Relaxed structures from a DFT study of the reaction Si-H* + Hf(NMe2)4 → Si-Hf(NMe2)3* + HNMe2 (ligand exchange on a hydrogen-ended surface) on 4H-SiC(0001), with one H on each top Si atom

They can include metastable forms and reference structures, such as a clean host or a free molecule. Learned potentials proposed many of the starting structures, and made any amorphous part.

A slab (C56H48HfN4Si48), relaxed in r2SCAN+rVV10 with the first 36 atoms held:
157
Lattice="10.6518 0 0 -5.3259 9.2248 0 0 0 30" pbc="T T F"
H 0 0 6
H 5.326 0 6
H 2.663 1.537 6
H 7.989 1.537 6
H 0 3.075 6
H 5.326 3.075 6
H -2.663 4.612 6
H 2.663 4.612 6
H 0 6.15 6
H 5.326 6.15 6
H -2.663 7.687 6
H 2.663 7.687 6
C 0 0 7.098
C 5.326 0 7.098
C 2.663 1.537 7.098
C 7.989 1.537 7.098
C 0 3.075 7.098
C 5.326 3.075 7.098
C -2.663 4.612 7.098
C 2.663 4.612 7.098
C 0 6.15 7.098
C 5.326 6.15 7.098
C -2.663 7.687 7.098
C 2.663 7.687 7.098
Si 3.551 0 7.729
Si 8.877 0 7.729
Si 0.888 1.537 7.729
Si 6.214 1.537 7.729
Si -1.775 3.075 7.729
Si 3.551 3.075 7.729
Si 0.888 4.612 7.729
Si 6.213 4.612 7.729
Si -1.775 6.15 7.729
Si 3.551 6.15 7.729
Si -4.438 7.687 7.729
Si 0.888 7.687 7.729
C 3.551 0 9.616
C 8.877 0 9.617
C 0.887 1.537 9.617
C 6.214 1.537 9.617
C -1.775 3.075 9.616
C 3.551 3.075 9.616
C 0.887 4.612 9.617
C 6.214 4.612 9.616
C -1.775 6.15 9.617
C 3.55 6.15 9.616
C -4.438 7.687 9.617
C 0.888 7.687 9.617
Si 0 0 10.246
Si 5.326 -0.001 10.245
Si 2.663 1.537 10.245
Si 7.989 1.537 10.246
Si 0 3.075 10.245
Si 5.326 3.075 10.245
Si -2.663 4.612 10.245
Si 2.663 4.612 10.245
Si 0 6.15 10.246
Si 5.326 6.15 10.245
Si -2.663 7.687 10.246
Si 2.663 7.687 10.246
C 0 0 12.13
C 2.663 1.537 12.128
C 7.989 1.537 12.129
C -0.001 3.075 12.129
C 5.326 3.075 12.128
C -2.663 4.612 12.128
C 2.663 4.612 12.128
C 0 6.15 12.129
C 5.325 6.15 12.128
C -2.663 7.687 12.129
C 2.663 7.687 12.13
C 0 9.224 12.128
Si 1.776 0 12.765
Si 7.101 0 12.764
Si -0.888 1.537 12.765
Si 4.438 1.537 12.761
Si 1.775 3.075 12.762
Si 7.102 3.075 12.763
Si -0.888 4.612 12.764
Si 4.438 4.612 12.763
Si -3.551 6.149 12.762
Si 1.775 6.15 12.763
Si -0.888 7.687 12.765
Si 4.439 7.687 12.765
C 1.777 0 14.658
C 7.1 0 14.656
C -0.888 1.537 14.657
C 4.439 1.536 14.651
C 1.774 3.076 14.653
C 7.103 3.075 14.656
C -0.888 4.612 14.657
C 4.438 4.611 14.654
C 1.775 6.15 14.654
C 7.1 6.148 14.652
C -0.889 7.686 14.658
C 4.439 7.686 14.659
Si 0.002 0 15.275
Si 5.324 0 15.273
Si 2.664 1.541 15.268
Si 7.988 1.537 15.274
Si 0 3.075 15.273
Si 5.326 3.073 15.266
Si -2.663 4.614 15.274
Si 2.663 4.613 15.272
Si 0.001 6.149 15.273
Si 5.327 6.147 15.274
Si -2.666 7.684 15.274
Si 2.662 7.687 15.271
H 0.006 0.003 16.766
H 5.321 0.003 16.766
H 7.988 1.536 16.766
H 2.67 1.559 16.757
H 0 3.072 16.765
H 5.326 3.065 16.755
H -2.664 4.622 16.765
H 2.662 4.614 16.763
H 0.005 6.147 16.764
H 5.336 6.135 16.766
H -2.681 7.668 16.763
H 2.655 7.687 16.76
H 2.59 0.065 18.406
H 6.772 3.411 18.619
H 4.299 3.862 18.624
H 4.528 7.459 18.575
H -1.299 7.265 18.665
H 3.802 8.991 19.072
H 2.875 7.48 19.198
C 3.875 7.922 19.331
C -3.086 9.125 19.435
H 1.218 0.283 19.506
C 6.776 3.779 19.656
C 4.424 4.207 19.662
C -1.683 7.211 19.695
H 7.769 4.198 19.847
N -3.031 7.727 19.802
N 5.741 4.762 19.893
H 3.649 4.952 19.86
H -1.635 6.163 20.008
H 2.878 0.517 20.089
H 6.656 2.901 20.311
H 4.231 3.339 20.313
H -0.983 7.775 20.332
Hf 6.107 6.631 20.641
N 4.395 7.709 20.665
H 8.788 0.149 21.57
H 2.538 7.868 21.66
C 3.557 8.284 21.688
N 6.679 6.341 22.568
H -2.87 8.126 22.663
H 3.977 8.085 22.675
H 5.734 4.482 22.807
C -3.132 7.272 23.293
C 6.341 5.188 23.377
H -2.196 6.8 23.626
H 7.242 4.659 23.724
H -3.637 7.658 24.191
H 5.772 5.477 24.274

A slab (C56H48HfN4Si48), relaxed in r2SCAN+rVV10 with the first 36 atoms held:
157
Lattice="10.6518 0 0 -5.3259 9.2248 0 0 0 30" pbc="T T F"
H 0 0 6
H 5.326 0 6
H 2.663 1.537 6
H 7.989 1.537 6
H 0 3.075 6
H 5.326 3.075 6
H -2.663 4.612 6
H 2.663 4.612 6
H 0 6.15 6
H 5.326 6.15 6
H -2.663 7.687 6
H 2.663 7.687 6
C 0 0 7.098
C 5.326 0 7.098
C 2.663 1.537 7.098
C 7.989 1.537 7.098
C 0 3.075 7.098
C 5.326 3.075 7.098
C -2.663 4.612 7.098
C 2.663 4.612 7.098
C 0 6.15 7.098
C 5.326 6.15 7.098
C -2.663 7.687 7.098
C 2.663 7.687 7.098
Si 3.551 0 7.729
Si 8.877 0 7.729
Si 0.888 1.537 7.729
Si 6.214 1.537 7.729
Si -1.775 3.075 7.729
Si 3.551 3.075 7.729
Si 0.888 4.612 7.729
Si 6.213 4.612 7.729
Si -1.775 6.15 7.729
Si 3.551 6.15 7.729
Si -4.438 7.687 7.729
Si 0.888 7.687 7.729
C 3.551 0 9.617
C 8.877 0 9.617
C 0.888 1.538 9.616
C 6.214 1.537 9.617
C -1.775 3.075 9.617
C 3.551 3.075 9.617
C 0.888 4.612 9.617
C 6.214 4.612 9.616
C -1.775 6.15 9.617
C 3.551 6.15 9.617
C -4.438 7.687 9.617
C 0.888 7.687 9.616
Si 0 0 10.245
Si 5.326 0 10.246
Si 2.663 1.538 10.245
Si 7.989 1.537 10.246
Si 0 3.075 10.246
Si 5.326 3.075 10.245
Si -2.663 4.612 10.246
Si 2.663 4.612 10.246
Si 5.327 6.149 10.245
Si 0 6.15 10.246
Si -2.663 7.687 10.246
Si 2.663 7.687 10.245
C 0.001 0.001 12.128
C 5.326 -0.001 12.129
C 2.663 1.538 12.129
C 7.989 1.537 12.13
C 0.001 3.074 12.129
C 5.327 3.075 12.129
C -2.663 4.612 12.129
C 2.663 4.612 12.13
C 5.327 6.149 12.128
C 0.001 6.15 12.129
C -2.663 7.687 12.13
C 2.662 7.687 12.128
Si 1.776 0 12.764
Si 7.102 -0.001 12.764
Si -0.887 1.537 12.765
Si 4.439 1.538 12.761
Si 1.776 3.075 12.764
Si 7.102 3.075 12.764
Si -0.887 4.612 12.761
Si 4.439 4.612 12.764
Si -3.551 6.15 12.766
Si 1.776 6.15 12.765
Si -0.888 7.687 12.764
Si 4.438 7.687 12.76
C 4.438 7.687 14.644
C 1.776 0 14.656
C 7.102 0 14.657
C -0.887 1.536 14.659
C 4.439 1.538 14.651
C 1.776 3.075 14.658
C 7.102 3.075 14.657
C -0.887 4.612 14.65
C 4.438 4.612 14.657
C -3.551 6.15 14.66
C 1.776 6.15 14.66
C -0.887 7.687 14.658
Si 5.326 0.002 15.27
Si 2.665 1.537 15.27
Si 7.99 1.537 15.274
Si 0 3.076 15.272
Si 5.326 3.074 15.27
Si -2.66 4.612 15.271
Si 2.664 4.612 15.275
Si -0.001 6.148 15.271
Si 5.322 6.154 15.274
Si -2.663 7.688 15.275
Si 2.669 7.688 15.275
Si 5.325 9.219 15.272
H 5.319 0.013 16.761
H 2.677 1.537 16.761
H 7.988 1.536 16.766
H -0.003 3.091 16.762
H 5.322 3.065 16.762
H -2.642 4.606 16.761
H 2.665 4.611 16.768
H -0.011 6.137 16.761
H 5.296 6.172 16.762
H -2.662 7.692 16.768
H 2.694 7.695 16.765
H 5.323 9.19 16.758
H 0.956 1.44 18.436
H 6.223 4.734 18.387
H 0.883 7.803 18.415
H 9.875 1.324 18.748
H 6.932 6.277 18.875
H 1.736 6.362 18.972
H 7.018 0.827 19.189
C 0.207 1.238 19.216
H 3.913 4.154 19.234
C 6.33 5.435 19.227
C 1.38 7.347 19.283
H -2.831 9.045 19.572
N 5.046 5.888 19.703
N 2.474 8.161 19.756
N -4.936 9.155 19.797
H 0.302 2.041 19.965
H 6.897 4.907 20.012
C 7.374 0.285 20.078
C 4.188 4.786 20.092
H 0.611 7.206 20.059
Hf 4.374 7.706 20.308
C -3.606 8.999 20.354
H 8.204 0.868 20.5
H 3.255 5.157 20.537
H 6.56 0.294 20.82
H 4.666 4.14 20.845
H -3.5 8.029 20.855
H 1.95 0.553 21.097
N 4.375 7.52 22.346
H 6.032 6.228 22.374
H 2.698 8.736 22.704
C 5.371 6.757 23.067
C 3.45 8.165 23.253
H 4.907 6.002 23.72
H 5.999 7.396 23.708
H 2.915 7.431 23.876
H 3.962 8.858 23.94

A slab (C56H48HfN4Si48), relaxed in r2SCAN+rVV10 with the first 36 atoms held:
157
Lattice="10.6518 0 0 -5.3259 9.2248 0 0 0 30" pbc="T T F"
H 0 0 6
H 5.326 0 6
H 2.663 1.537 6
H 7.989 1.537 6
H 0 3.075 6
H 5.326 3.075 6
H -2.663 4.612 6
H 2.663 4.612 6
H 0 6.15 6
H 5.326 6.15 6
H -2.663 7.687 6
H 2.663 7.687 6
C 0 0 7.098
C 5.326 0 7.098
C 2.663 1.537 7.098
C 7.989 1.537 7.098
C 0 3.075 7.098
C 5.326 3.075 7.098
C -2.663 4.612 7.098
C 2.663 4.612 7.098
C 0 6.15 7.098
C 5.326 6.15 7.098
C -2.663 7.687 7.098
C 2.663 7.687 7.098
Si 3.551 0 7.729
Si 8.877 0 7.729
Si 0.888 1.537 7.729
Si 6.214 1.537 7.729
Si -1.775 3.075 7.729
Si 3.551 3.075 7.729
Si 0.888 4.612 7.729
Si 6.213 4.612 7.729
Si -1.775 6.15 7.729
Si 3.551 6.15 7.729
Si -4.438 7.687 7.729
Si 0.888 7.687 7.729
C 3.551 0 9.617
C 8.877 0 9.617
C 0.888 1.537 9.617
C 6.214 1.537 9.616
C -1.775 3.075 9.617
C 3.551 3.075 9.617
C 0.888 4.612 9.616
C 6.214 4.612 9.617
C -1.775 6.15 9.617
C 3.551 6.15 9.617
C -4.438 7.687 9.616
C 0.888 7.687 9.617
Si 0 0 10.245
Si 5.326 0 10.246
Si 2.663 1.537 10.246
Si 7.989 1.537 10.245
Si 0 3.075 10.245
Si 5.326 3.074 10.245
Si -2.663 4.612 10.246
Si 2.663 4.612 10.245
Si 0 6.149 10.245
Si 5.326 6.15 10.245
Si -2.663 7.687 10.246
Si 2.663 7.687 10.246
C 0.001 -0.001 12.129
C 5.326 0 12.129
C 2.663 1.537 12.13
C 7.989 1.537 12.129
C 0 3.075 12.128
C 5.326 3.074 12.128
C -2.663 4.612 12.13
C 2.662 4.612 12.128
C 0.001 6.149 12.129
C 5.326 6.15 12.128
C -2.664 7.687 12.129
C 2.663 7.687 12.13
Si 1.776 0 12.764
Si 7.101 -0.001 12.764
Si -0.887 1.537 12.761
Si 4.439 1.538 12.765
Si 1.776 3.075 12.763
Si 7.101 3.075 12.764
Si -0.888 4.612 12.763
Si 4.439 4.612 12.76
Si -3.551 6.15 12.766
Si 1.776 6.149 12.765
Si -0.888 7.687 12.761
Si 4.439 7.687 12.765
C 4.438 4.612 14.645
C -0.888 7.687 14.649
C 1.776 0 14.658
C 7.102 -0.001 14.658
C -0.887 1.537 14.651
C 4.439 1.538 14.66
C 1.775 3.074 14.655
C 7.101 3.074 14.657
C -0.888 4.612 14.657
C 1.776 6.149 14.66
C 7.1 6.149 14.661
C 4.438 7.687 14.658
Si -0.001 0.001 15.27
Si 2.663 1.538 15.275
Si 7.992 1.537 15.268
Si 0 3.074 15.269
Si 5.324 3.08 15.274
Si -2.663 4.612 15.274
Si 2.668 4.609 15.273
Si 5.321 6.145 15.275
Si -0.001 6.152 15.27
Si -2.66 7.687 15.271
Si 2.664 7.686 15.275
Si -0.001 9.222 15.271
H -0.005 0.012 16.762
H 2.66 1.54 16.767
H 8.007 1.538 16.759
H -0.005 3.067 16.761
H 5.317 3.107 16.764
H -2.662 4.609 16.766
H 2.694 4.593 16.76
H 5.296 6.125 16.763
H -0.015 6.164 16.76
H -2.643 7.693 16.761
H 2.666 7.69 16.768
H -0.004 9.205 16.761
H 6.339 1.581 18.369
H 0.998 4.711 18.391
H 6.142 7.696 18.427
H 6.922 6.15 18.765
H 4.669 1.588 18.943
H 1.999 6.085 18.872
C 5.703 1.776 19.244
H 1.636 2.418 19.211
H 7.885 3.414 19.153
C 1.57 5.144 19.224
C 6.337 6.955 19.217
H 3.958 8.213 19.543
N 5.859 3.129 19.721
N 2.604 4.248 19.68
N 5.109 6.449 19.78
H 5.977 1.038 20.014
C 7.24 3.436 20.044
H 0.844 5.372 20.022
H -3.686 7.453 19.973
C 2.068 2.957 20.069
Hf 4.523 4.556 20.27
C 4.295 7.517 20.327
H 2.853 2.319 20.494
H 7.327 4.441 20.48
H 7.66 2.728 20.775
H 1.282 3.054 20.833
H 3.395 7.117 20.81
H 4.837 8.105 21.084
N 4.364 4.427 22.305
H 2.459 5.313 22.339
H 6.202 3.473 22.651
C 3.221 4.939 23.029
C 5.346 3.865 23.204
H 2.748 4.158 23.645
H 3.494 5.762 23.707
H 4.927 3.033 23.793
H 5.722 4.61 23.923

A slab (C56H48HfN4Si48), relaxed in r2SCAN+rVV10 with the first 36 atoms held:
157
Lattice="10.6518 0 0 -5.3259 9.2248 0 0 0 30" pbc="T T F"
H 0 0 6
H 5.326 0 6
H 2.663 1.537 6
H 7.989 1.537 6
H 0 3.075 6
H 5.326 3.075 6
H -2.663 4.612 6
H 2.663 4.612 6
H 0 6.15 6
H 5.326 6.15 6
H -2.663 7.687 6
H 2.663 7.687 6
C 0 0 7.098
C 5.326 0 7.098
C 2.663 1.537 7.098
C 7.989 1.537 7.098
C 0 3.075 7.098
C 5.326 3.075 7.098
C -2.663 4.612 7.098
C 2.663 4.612 7.098
C 0 6.15 7.098
C 5.326 6.15 7.098
C -2.663 7.687 7.098
C 2.663 7.687 7.098
Si 3.551 0 7.729
Si 8.876 0 7.729
Si 0.888 1.537 7.729
Si 6.214 1.537 7.729
Si -1.775 3.075 7.729
Si 3.551 3.075 7.729
Si 0.888 4.612 7.729
Si 6.214 4.612 7.729
Si -1.775 6.15 7.729
Si 3.551 6.15 7.729
Si -4.438 7.687 7.729
Si 0.888 7.687 7.729
C 3.551 0 9.617
C 8.877 0 9.617
C 0.888 1.537 9.617
C 6.214 1.537 9.617
C -1.775 3.075 9.618
C 3.551 3.075 9.617
C 0.888 4.612 9.617
C 6.214 4.612 9.617
C -1.775 6.15 9.617
C 3.551 6.15 9.617
C -4.438 7.687 9.617
C 0.888 7.687 9.617
Si 0 0 10.245
Si 5.326 0 10.246
Si 2.663 1.538 10.246
Si 7.989 1.537 10.246
Si 0 3.075 10.246
Si 5.326 3.075 10.245
Si -2.663 4.612 10.246
Si 2.663 4.612 10.246
Si 0 6.15 10.245
Si 5.326 6.15 10.246
Si -2.663 7.687 10.246
Si 2.663 7.687 10.246
C 0 0 12.128
C 5.327 0 12.13
C 2.663 1.538 12.13
C 7.989 1.537 12.13
C 0.001 3.075 12.13
C 5.326 3.074 12.128
C -2.663 4.612 12.13
C 2.663 4.612 12.129
C 0 6.15 12.128
C 5.326 6.15 12.129
C -2.663 7.687 12.13
C 2.663 7.688 12.129
Si 1.775 0 12.763
Si 7.102 -0.001 12.766
Si -0.887 1.537 12.763
Si 4.439 1.538 12.763
Si 1.776 3.075 12.766
Si 7.101 3.075 12.763
Si -0.887 4.613 12.764
Si 4.438 4.612 12.762
Si -3.551 6.15 12.766
Si 1.775 6.15 12.763
Si -0.887 7.687 12.763
Si 4.438 7.687 12.763
C 1.775 -0.001 14.654
C 7.102 -0.001 14.662
C -0.887 1.537 14.656
C 4.438 1.538 14.654
C 1.776 3.075 14.661
C 7.101 3.075 14.656
C -0.887 4.613 14.657
C 4.438 4.611 14.651
C -3.551 6.15 14.662
C 1.775 6.151 14.652
C -0.887 7.687 14.654
C 4.439 7.687 14.653
Si 5.324 0.001 15.272
Si 2.664 1.535 15.271
Si 7.99 1.539 15.271
Si 0 3.075 15.273
Si 5.324 3.076 15.272
Si -2.662 4.611 15.273
Si 2.664 4.617 15.275
Si 5.321 6.147 15.275
Si 0.002 6.151 15.272
Si -2.662 7.689 15.272
Si 2.665 7.684 15.277
Si 5.325 9.223 15.271
H 5.308 0.004 16.761
H 2.668 1.518 16.761
H 7.997 1.55 16.762
H -0.008 3.073 16.765
H 5.325 3.078 16.764
H -2.657 4.602 16.764
H 2.669 4.646 16.762
H 5.294 6.134 16.763
H 0.005 6.152 16.764
H -2.651 7.701 16.762
H 2.681 7.668 16.766
H 5.324 9.222 16.764
H 7.163 0.073 18.377
H 1.917 3.119 18.373
H 7.056 6.103 18.424
H 6.079 7.539 18.738
H 3.599 3.297 18.882
H 1.007 7.853 18.961
H 9.509 0.51 19.153
C 2.564 3.394 19.218
H 0.242 4.839 19.152
C 6.494 6.641 19.202
C 1.688 8.655 19.256
H 6.426 3.949 19.545
N 2.297 4.737 19.673
N 2.938 8.115 19.736
N 5.449 5.818 19.762
H 6.514 0.042 20.023
H 2.386 2.649 20.011
C 0.903 4.922 20.028
H -3.426 6.955 19.965
C 3.894 9.161 20.048
C 5.983 4.592 20.323
Hf 3.518 6.243 20.271
H 0.74 5.915 20.467
H 4.816 8.739 20.469
H 8.823 0.65 20.785
H 5.195 4.007 20.813
H 0.568 4.183 20.772
H 6.761 4.787 21.077
H 3.087 4.057 22.33
N 3.375 6.138 22.31
H 3.604 8.195 22.678
C 3.218 4.89 23.026
C 3.492 7.254 23.222
H 4.089 4.665 23.661
H 2.337 4.91 23.685
H 4.359 7.149 23.893
H 2.601 7.349 23.862
